Relaxed structures: Im-3m Na(100) on Fm-3m ZrC(100)

5 cells of Na(100) on 8 of ZrC(100), with [012] along [001]; the film is strained by +0.6% and +0.6% in the plane and −0.2% along its normal. The learned potential PET-MAD placed the film on the substrate, for up to three pairs of terminations. DFT then relaxed up to 6 Å on each side of the interface, with the rest of the substrate held and the rest of the film rigid, and the same atoms of each slab alone.

The interface (C40Na30Zr40), relaxed in r2SCAN+rVV10:
110
Lattice="6.6543 6.6543 0 -6.6543 6.6543 0 0 0 35.84" pbc="T T F"
C -1.665 4.987 7.031
C 1.662 4.987 7.031
C -4.992 8.315 7.031
C -1.665 8.315 7.031
C 1.662 8.315 7.031
C 4.989 8.315 7.031
C -1.665 11.642 7.031
C 1.662 11.642 7.031
Zr -0.003 3.326 7.107
Zr 3.324 3.326 7.107
Zr -3.33 6.654 7.107
Zr -0.003 6.654 7.107
Zr 3.324 6.654 7.107
Zr 6.652 6.653 7.107
Zr -0.003 9.981 7.107
Zr 3.324 9.981 7.107
Zr -1.665 1.665 9.399
Zr 1.662 1.665 9.399
C -0.003 3.325 9.361
C 3.324 3.325 9.361
Zr -4.992 4.992 9.399
Zr -1.665 4.992 9.399
Zr 1.662 4.992 9.399
Zr 4.989 4.992 9.399
C -3.33 6.652 9.361
C -0.003 6.652 9.361
C 3.324 6.652 9.361
C 6.651 6.652 9.361
Zr -1.665 8.319 9.399
Zr 1.662 8.319 9.399
C -0.003 9.98 9.361
C 3.324 9.98 9.361
Zr 0 0 11.72
C -1.664 1.664 11.72
C 1.664 1.664 11.72
Zr -3.327 3.327 11.72
Zr 0 3.327 11.72
Zr 3.327 3.327 11.72
C -4.991 4.991 11.72
C -1.664 4.991 11.72
C 1.664 4.991 11.72
C 4.991 4.991 11.72
Zr -3.327 6.654 11.72
Zr 0 6.654 11.72
Zr 3.327 6.654 11.72
C -1.664 8.318 11.72
C 1.664 8.318 11.72
Zr 0 9.982 11.72
Zr -1.662 1.663 14.04
Zr 1.665 1.664 14.043
Zr -4.992 4.992 14.04
Zr -1.663 4.992 14.041
Zr 1.664 4.99 14.043
Zr 4.99 4.99 14.042
Zr -1.664 8.319 14.043
Zr 1.663 8.316 14.04
C 0 0 14.103
C -3.327 3.327 14.097
C 0.002 3.328 14.102
C 3.327 3.327 14.107
C -3.328 6.656 14.103
C 0 6.654 14.103
C 3.328 6.653 14.102
C -0.001 9.981 14.102
Zr 0 0 16.316
Zr -3.327 3.327 16.302
Zr 0 3.329 16.314
Zr 3.328 3.327 16.322
Zr -3.328 6.655 16.314
Zr 0 6.654 16.316
Zr 3.329 6.654 16.313
Zr 0 9.98 16.314
C -1.663 1.665 16.43
C 1.663 1.663 16.45
C -1.666 4.991 16.433
C 1.664 4.992 16.448
C 4.992 4.991 16.449
C -1.663 8.317 16.45
C 1.666 8.318 16.431
C 1.664 11.643 16.433
Na -1.628 1.692 18.944
Na 1.698 8.295 18.948
Na -1.699 5.015 18.953
Na 1.655 4.977 19.03
Na 4.971 5.001 19.032
Na -4.965 8.318 19.039
Na -1.647 8.334 19.04
Na 1.635 11.619 18.954
Na 0.003 0.003 21.804
Na 0.04 6.654 21.806
Na -0.661 3.473 21.959
Na -3.444 6.001 21.993
Na 3.49 7.423 21.968
Na 0.753 9.848 22
Na -3.268 10.037 22.16
Na 0.74 2.048 24.637
Na -3.252 3.379 24.637
Na 2.071 6.04 24.637
Na -1.922 7.371 24.637
Na -0.591 11.364 24.637
Na -0.588 4.711 26.69
Na -4.581 6.042 26.69
Na 4.735 7.373 26.69
Na 0.743 8.704 26.69
Na -3.25 10.035 26.69
Na 0.749 2.051 28.828
Na -3.243 3.382 28.828
Na 2.08 6.044 28.828
Na -1.912 7.374 28.828
Na -0.581 11.367 28.828

The strained slab of Im-3m Na(100) alone (Na30), relaxed in r2SCAN+rVV10:
30
Lattice="6.6543 6.6543 0 -6.6543 6.6543 0 0 0 24" pbc="T T F"
Na -0.55 4.744 6.785
Na -4.539 6.067 6.785
Na 4.76 7.401 6.773
Na 0.77 8.725 6.787
Na -3.221 10.05 6.775
Na 0.77 2.076 8.912
Na -3.211 3.407 8.91
Na 2.108 6.06 8.91
Na -1.893 7.391 8.923
Na -0.563 11.392 8.905
Na -0.557 4.734 10.974
Na -4.558 6.06 10.967
Na 4.758 7.39 10.964
Na 0.775 8.729 10.958
Na -3.222 10.058 10.967
Na 0.772 2.068 13.036
Na -3.221 3.399 13.036
Na 2.103 6.061 13.036
Na -1.89 7.392 13.036
Na -0.559 11.385 13.036
Na -0.557 4.732 15.088
Na -4.55 6.063 15.088
Na 4.767 7.394 15.088
Na 0.774 8.725 15.088
Na -3.219 10.055 15.088
Na 0.781 2.072 17.227
Na -3.212 3.402 17.227
Na 2.112 6.064 17.227
Na -1.881 7.395 17.227
Na -0.55 11.388 17.227
